Crystal record: KCuAl2Se4 (I-4)

This crystal was derived from LiCuAl2Se4 (I-4; itself a constructed crystal) by replacing Li by K.

Method
We optimised the atoms and lattice with plane-wave HSE06 in our DFT code, keeping the symmetry. We then ran PBEsol+D3(BJ)+SOC (GPAW) on the result. For comparison we relaxed it with r2SCAN (our DFT code).

Computing times, on virtual CPUs of a shared AMD EPYC server
Method | k-points | One run
HSE06 (our DFT code) | 6×6×6 | 56 s on 6 CPUs
r2SCAN (our DFT code) | 6×6×6 | 1.7 min on 1 CPU
PBEsol+D3(BJ)+SOC (GPAW) | 6×6×6 | not given
LAK (VASP) | 6×6×6 | not given
LC-ωPBE (our DFT code) | 3×3×3 | 97 s on 1 CPU
One run is the wall time to compute the 8-atom cell from scratch, at fixed geometry with those k-points, plus any analysis of its bands, orbitals and charges, which differs between methods. Semilocal runs correct the energies, forces and stresses of LC-ωPBE (our DFT code) for a coarse k-mesh, and a single run's time leaves them out.

The cell's proportions changed by 27% as it relaxed. A machine-learned potential finds that this structure, once disturbed, distorts and gains at least 53 meV per atom.

Structure
The crystal is tetragonal (I-4). Its primitive cell in fractional coordinates:
a, b, c = 6.75, 6.75, 6.75 Å; α, β, γ = 123.29°, 123.29°, 84.39°
K 0 0 0
Al 0.5 0.5 0
Al 0.75 0.25 0.5
Cu 0.25 0.75 0.5
Se 0.4512 0.865 0.0227
Se 0.135 0.1577 0.5862
Se 0.8423 0.4285 0.9773
Se 0.5715 0.5488 0.4138

K has 4 Se at 3.04 Å; Al has 4 Se at 2.38 to 2.43 Å; Cu has 4 Se at 2.61 Å.

Properties
Band gap (eV): HSE06 gives 2.15, r2SCAN gives 1.14, PBEsol+D3(BJ)+SOC gives 0.74
Formation energy (eV/atom): HSE06 gives −0.910, r2SCAN gives −0.894
Volume per atom (Å³): HSE06 gives 25.70, r2SCAN gives 25.13
Harmonic-mean electron mass (m_e): r2SCAN gives 0.195
Harmonic-mean hole mass (m_e): r2SCAN gives 1.53
Highest TO phonon at Γ (cm⁻¹): HSE06 gives 369, r2SCAN gives 369

In HSE06 the gap is indirect. LC-ωPBE typically makes a semiconductor's gap 4.5 eV too wide. The hybrid LC-ωPBE in our DFT code disagrees on the band gap, giving 7.02 eV.

Stability
At 0 K, HSE06 finds no imaginary vibration at the zone centre, though the hybrid LC-ωPBE in our DFT code finds it unstable against strain.